Relaxed point defects in MgSnNa2S4 (P2/m)

Each is one defect in a periodic cell, named by the atoms that it adds and removes. Nearby atoms may have rearranged, and its site needn't be the most stable one. Unless it was free, the lattice is the bulk crystal's, which may come from another functional.

Sn in place of one Mg atom (Mg11Na24S48Sn13, charge +2), relaxed in r2SCAN+rVV10:
96
Lattice="8.5976 -7.5355 -6.5256 8.5976 7.5355 -6.5256 2.1991 0 13.1276" pbc="T T T"
Na 12.869 -0.001 -9.733
S 10.746 -3.788 -7.957
S 10.734 -0.002 -7.96
S 10.745 3.783 -7.959
S 13.911 -1.892 -7.892
S 17.215 -0.003 -7.946
S 13.91 1.891 -7.893
Mg 8.597 -3.699 -6.525
Sn 11.827 -1.87 -6.506
Mg 8.598 0 -6.525
Mg 15.067 0 -6.485
Sn 11.826 1.873 -6.507
Mg 8.598 3.699 -6.526
S 9.711 -5.689 -5.139
S 9.743 -1.896 -5.102
S 9.743 1.898 -5.102
S 9.709 5.692 -5.138
S 12.886 -3.783 -5.044
S 12.903 0.004 -5.043
S 12.885 3.791 -5.043
Na 4.299 -3.767 -3.262
Na 17.192 0 -3.269
Na 4.299 3.768 -3.262
Na 7.496 -5.628 -3.185
Na 10.781 -3.731 -3.192
Na 7.556 -1.882 -3.248
Na 13.989 -1.873 -3.221
Na 10.778 0 -3.221
Na 7.555 1.881 -3.248
Na 13.987 1.875 -3.222
Na 10.781 3.732 -3.191
Na 7.498 5.622 -3.185
S 2.131 -0.002 -1.46
S 11.794 -5.642 -1.362
S 8.625 -3.769 -1.419
S 5.33 -1.869 -1.422
S 8.633 -0.003 -1.429
S 15.12 -0.002 -1.355
S 5.331 1.869 -1.421
S 8.626 3.762 -1.419
S 11.794 5.641 -1.361
S 11.804 -1.877 -1.342
S 11.804 1.876 -1.342
Sn 9.697 -5.654 0.039
Mg 6.475 -3.761 0.028
Mg 12.918 -3.762 0.049
Sn 3.299 -1.925 -0.011
Sn 9.697 -1.875 0.038
Sn 0.001 0.001 0
Mg 6.484 0 0.008
Sn 3.3 1.927 -0.01
Sn 9.697 1.876 0.039
Mg 6.476 3.763 0.028
Mg 12.919 3.762 0.049
Sn 9.697 5.654 0.038
Sn 16.093 -1.929 0.087
Mg 12.909 0 0.069
Sn 16.095 1.928 0.088
S 7.6 -5.641 1.438
S 7.59 -1.875 1.419
S 4.275 0.003 1.433
S 7.59 1.877 1.42
S 7.6 5.643 1.439
S 10.768 -3.761 1.496
S 14.063 -1.868 1.499
S 10.761 0.003 1.506
S 17.263 0.003 1.535
S 14.063 1.869 1.5
S 10.769 3.77 1.496
Na 11.895 -5.62 3.263
Na 8.614 -3.731 3.269
Na 5.406 -1.874 3.299
Na 11.839 -1.881 3.325
Na 2.202 0 3.346
Na 8.616 0 3.299
Na 5.405 1.874 3.299
Na 11.838 1.882 3.325
Na 8.614 3.732 3.269
Na 11.897 5.629 3.262
S 6.509 -3.79 5.119
S 6.492 -0.004 5.121
S 6.508 3.783 5.12
S 9.685 -5.693 5.215
S 9.651 -1.897 5.179
S 9.65 1.896 5.18
S 9.683 5.691 5.217
Sn 7.568 -1.874 6.584
Mg 4.327 0 6.563
Sn 7.567 1.872 6.584
S 8.65 -3.783 8.037
S 5.483 -1.891 7.97
S 2.179 0.004 8.024
S 8.66 0.002 8.036
S 5.483 1.893 7.97
S 8.65 3.789 8.036
Na 6.526 0.001 9.809

Mg in place of one Na atom (Mg13Na23S48Sn12, charge +1), relaxed in r2SCAN+rVV10:
96
Lattice="8.5976 -7.5355 -6.5256 8.5976 7.5355 -6.5256 2.1991 0 13.1276" pbc="T T T"
Mg 17.184 0.002 -13.006
S 17.28 -0.002 -8.073
S 10.742 -0.001 -7.964
S 10.731 -3.805 -7.92
S 13.903 -1.893 -7.911
S 13.904 1.895 -7.912
S 10.73 3.803 -7.92
Mg 8.574 -3.741 -6.5
Sn 11.821 -1.878 -6.502
Mg 15.033 0.002 -6.528
Sn 11.821 1.882 -6.502
Mg 8.573 3.742 -6.501
S 9.73 -1.885 -5.107
S 12.9 0.004 -5.053
S 9.73 1.89 -5.108
S 9.781 -5.726 -4.98
S 12.907 -3.758 -5.044
S 12.906 3.768 -5.043
S 9.781 5.731 -4.979
Na 7.468 -5.617 -3.241
Na 10.769 -3.724 -3.239
Na 7.512 -1.874 -3.243
Na 14.016 -1.874 -3.232
Na 10.764 0.003 -3.238
Na 17.262 0 -3.208
Na 7.509 1.877 -3.243
Na 14.017 1.877 -3.233
Na 10.76 3.727 -3.237
Na 7.464 5.621 -3.236
S 11.747 -5.728 -1.497
S 11.746 5.729 -1.496
S 8.622 -3.765 -1.433
S 11.798 -1.886 -1.368
S 2.147 -0.002 -1.383
S 8.627 -0.002 -1.422
S 15.102 -0.001 -1.399
S 11.798 1.888 -1.368
S 8.621 3.761 -1.432
S 5.314 -1.854 -1.339
S 5.314 1.856 -1.34
Sn 9.696 -5.646 -0.001
Mg 6.465 -3.766 0.025
Mg 12.955 -3.74 0.025
Sn 9.706 -1.88 0.026
Sn 9.707 1.882 0.026
Mg 12.954 3.743 0.025
Mg 6.465 3.769 0.025
Sn 9.695 5.649 -0.001
Sn 3.234 -1.886 0.051
Sn 16.163 -1.873 0.079
Mg 6.494 0.001 0.053
Mg 12.942 0.002 0.052
Sn 3.234 1.888 0.051
Sn 16.164 1.877 0.08
S 7.617 -5.679 1.39
S 10.798 -3.799 1.444
S 7.625 -1.892 1.436
S 7.625 1.895 1.436
S 10.797 3.808 1.444
S 7.616 5.683 1.39
S 14.07 -1.881 1.464
S 10.785 0.004 1.487
S 14.07 1.885 1.464
S 4.247 0.004 1.598
S 17.233 0.005 1.551
Na 11.863 -5.67 3.323
Na 8.661 -3.78 3.308
Na 15.065 -3.78 3.344
Na 5.46 -1.916 3.292
Na 11.863 -1.902 3.322
Mg 2.166 0.001 3.288
Na 8.653 0.001 3.306
Na 15.074 0.001 3.347
Na 5.465 1.917 3.286
Na 11.863 1.905 3.325
Na 8.658 3.784 3.307
Na 15.07 3.786 3.345
Na 11.863 5.673 3.324
S 6.505 -3.784 5.12
S 6.494 -0.003 5.101
S 6.504 3.778 5.121
S 9.688 -5.647 5.243
S 9.658 -1.883 5.188
S 9.657 1.884 5.188
S 9.688 5.648 5.243
Mg 4.344 0.001 6.53
Sn 7.564 -1.874 6.572
Mg 10.785 0.002 6.6
Sn 7.564 1.875 6.573
S 5.442 -1.887 7.934
S 5.441 1.89 7.934
S 2.185 0.004 7.958
S 8.626 -3.749 8.057
S 8.625 0.004 8.051
S 8.624 3.76 8.057
Na 6.465 0 9.861

Mg in place of one Sn atom (Mg13Na24S48Sn11, charge -2), relaxed in r2SCAN+rVV10:
96
Lattice="8.5976 -7.5355 -6.5256 8.5976 7.5355 -6.5256 2.1991 0 13.1276" pbc="T T T"
Na 12.89 -0.009 -9.778
S 10.732 -3.724 -7.987
S 10.759 0.005 -7.955
S 10.76 3.757 -7.956
S 13.939 -1.864 -7.924
S 17.227 -0.001 -7.946
S 13.937 1.884 -7.927
Mg 8.661 -7.481 -6.487
Mg 8.661 -3.82 -6.487
Sn 11.83 -1.972 -6.514
Mg 8.609 -0.004 -6.51
Mg 15.051 -0.005 -6.514
Sn 11.831 1.885 -6.513
Mg 8.61 3.775 -6.511
S 9.672 -5.65 -5.081
S 9.722 -1.863 -5.102
S 12.901 0.013 -5.069
S 9.724 1.886 -5.099
S 12.902 3.765 -5.07
S 9.722 5.634 -5.101
S 12.929 -3.717 -5.037
Na 7.573 -5.651 -3.301
Na 10.753 -3.806 -3.311
Na 7.533 -1.883 -3.25
Na 13.982 -1.901 -3.256
Na 7.533 5.653 -3.25
Na 4.297 -3.753 -3.25
Na 4.308 0.039 -3.189
Na 10.769 -0.01 -3.248
Na 17.227 -0.009 -3.216
Na 7.49 1.885 -3.199
Na 13.979 1.885 -3.242
Na 4.307 3.729 -3.19
Na 10.77 3.78 -3.247
S 2.134 -0.048 -1.463
S 11.795 -5.651 -1.358
S 8.63 -3.77 -1.42
S 5.342 -1.902 -1.398
S 11.792 -1.897 -1.355
S 8.641 -0.013 -1.406
S 15.069 -0.005 -1.411
S 5.392 1.884 -1.419
S 8.641 3.777 -1.405
S 11.793 5.665 -1.355
S 11.787 1.885 -1.348
Sn 9.702 -5.651 0.031
Mg 6.455 -3.761 0.011
Sn 9.699 -1.885 0.04
Sn 3.234 -1.793 0.014
Mg 6.403 0.055 -0.012
Mg 3.233 1.885 0.013
Mg 6.401 3.716 -0.013
Sn 9.699 5.656 0.041
Mg 12.93 -3.774 0.05
Sn 16.161 -1.886 0.061
Mg 12.93 -0.009 0.051
Sn 9.689 1.884 0.051
Sn 16.171 1.887 0.051
Mg 12.93 3.78 0.051
S 7.609 -5.65 1.427
S 7.617 -1.877 1.425
S 14.074 1.886 1.45
S 7.615 5.649 1.425
S 10.781 -3.776 1.503
S 14.067 -1.895 1.456
S 4.331 -0.041 1.487
S 10.793 0 1.513
S 17.218 -0.007 1.507
S 7.621 1.887 1.457
S 10.791 3.775 1.513
Na 2.157 0.04 3.216
Na 5.351 1.885 3.243
Na 8.629 -3.757 3.309
Na 5.389 -1.857 3.267
Na 8.64 -0.005 3.318
Na 11.882 1.885 3.343
Na 8.633 3.779 3.318
Na 11.912 -5.652 3.384
Na 11.876 -1.907 3.36
Na 11.877 5.673 3.359
S 6.471 -3.765 5.114
S 6.482 0.01 5.123
S 6.481 3.755 5.123
S 9.641 -5.652 5.17
S 9.647 -1.887 5.203
S 9.654 1.885 5.201
S 9.647 5.656 5.203
Sn 7.564 -1.88 6.587
Mg 4.332 0.009 6.577
Sn 7.561 1.886 6.596
S 8.622 -3.752 8.034
S 5.47 -1.869 7.983
S 2.184 0.015 8.03
S 8.632 0.004 8.048
S 5.467 1.885 7.985
S 8.632 3.771 8.048

One Na vacancy (Mg12Na23S48Sn12, charge -1), relaxed in r2SCAN+rVV10:
95
Lattice="8.5976 -7.5355 -6.5256 8.5976 7.5355 -6.5256 2.1991 0 13.1276" pbc="T T T"
Na 12.911 -3.754 -9.789
Na 12.948 0.046 -9.784
S 10.757 -3.752 -7.994
S 10.757 -0.006 -7.977
S 10.757 3.77 -7.977
S 13.926 -1.88 -7.904
S 17.216 -0.007 -7.921
S 13.906 1.886 -7.875
Sn 11.829 -1.883 -6.513
Mg 15.059 0.012 -6.496
Sn 11.846 1.886 -6.507
S 9.753 -5.651 -5.152
S 9.732 -1.884 -5.122
S 9.747 1.886 -5.126
S 9.732 5.655 -5.122
S 12.901 -3.76 -5.049
S 12.901 -0.013 -5.033
S 12.902 3.791 -5.032
Na 4.352 -3.799 -3.259
Na 4.315 -0.01 -3.263
Na 7.53 1.886 -3.25
Na 7.532 5.732 -3.252
Na 10.706 -3.807 -3.243
Na 7.525 -1.962 -3.249
Na 13.984 -1.893 -3.213
Na 10.747 -0.01 -3.237
Na 17.223 -0.001 -3.213
Na 13.984 1.885 -3.229
Na 10.748 3.78 -3.237
S 2.159 -0.021 -1.468
S 8.62 -3.764 -1.393
S 5.329 -1.884 -1.377
S 11.785 -1.888 -1.358
S 8.606 -0.007 -1.423
S 15.077 0.006 -1.407
S 5.315 1.884 -1.374
S 11.78 1.885 -1.366
S 8.607 3.77 -1.422
S 11.786 5.657 -1.358
S 11.794 -5.651 -1.35
Sn 9.682 -5.652 0.027
Mg 6.462 -3.775 0.031
Sn 3.232 -1.883 0.013
Sn 9.681 -1.912 0.033
Mg 6.46 -0.005 0.036
Mg 12.927 -0.003 0.045
Sn 3.215 1.885 0.006
Sn 9.689 1.884 0.03
Mg 6.458 3.776 0.035
Mg 12.927 3.773 0.045
Sn 9.681 5.683 0.033
Mg 12.931 -3.762 0.057
Sn 16.177 -1.851 0.069
Sn 16.176 1.884 0.075
S 7.599 1.886 1.436
S 7.603 -5.649 1.453
S 10.78 -3.772 1.508
S 7.597 -1.877 1.453
S 14.072 -1.877 1.46
S 4.304 0 1.477
S 10.767 0.004 1.487
S 17.239 -0.002 1.497
S 14.064 1.887 1.451
S 10.765 3.773 1.487
S 7.595 5.649 1.451
Na 11.873 -5.651 3.331
Na 8.633 -3.763 3.315
Na 5.393 -1.87 3.316
Na 11.87 -1.871 3.312
Na 2.112 0.041 3.284
Na 8.634 0.003 3.315
Na 5.377 1.885 3.306
Na 11.883 1.885 3.321
Na 8.625 3.768 3.312
Na 11.868 5.64 3.313
S 6.482 -3.779 5.119
S 6.495 -0.002 5.14
S 6.493 3.767 5.14
S 9.658 -5.652 5.175
S 9.665 -1.879 5.176
S 9.661 1.885 5.191
S 9.663 5.646 5.174
Mg 10.799 -7.526 6.596
Mg 10.8 -3.777 6.597
Sn 7.58 -1.912 6.594
Mg 4.333 -0.003 6.582
Mg 10.802 -0.005 6.592
Sn 7.572 1.885 6.597
Mg 10.801 3.775 6.592
S 8.641 -3.759 8.021
S 5.475 -1.886 7.985
S 2.182 0.013 8.035
S 8.654 -0.001 8.05
S 5.481 1.885 7.994
S 8.653 3.777 8.049
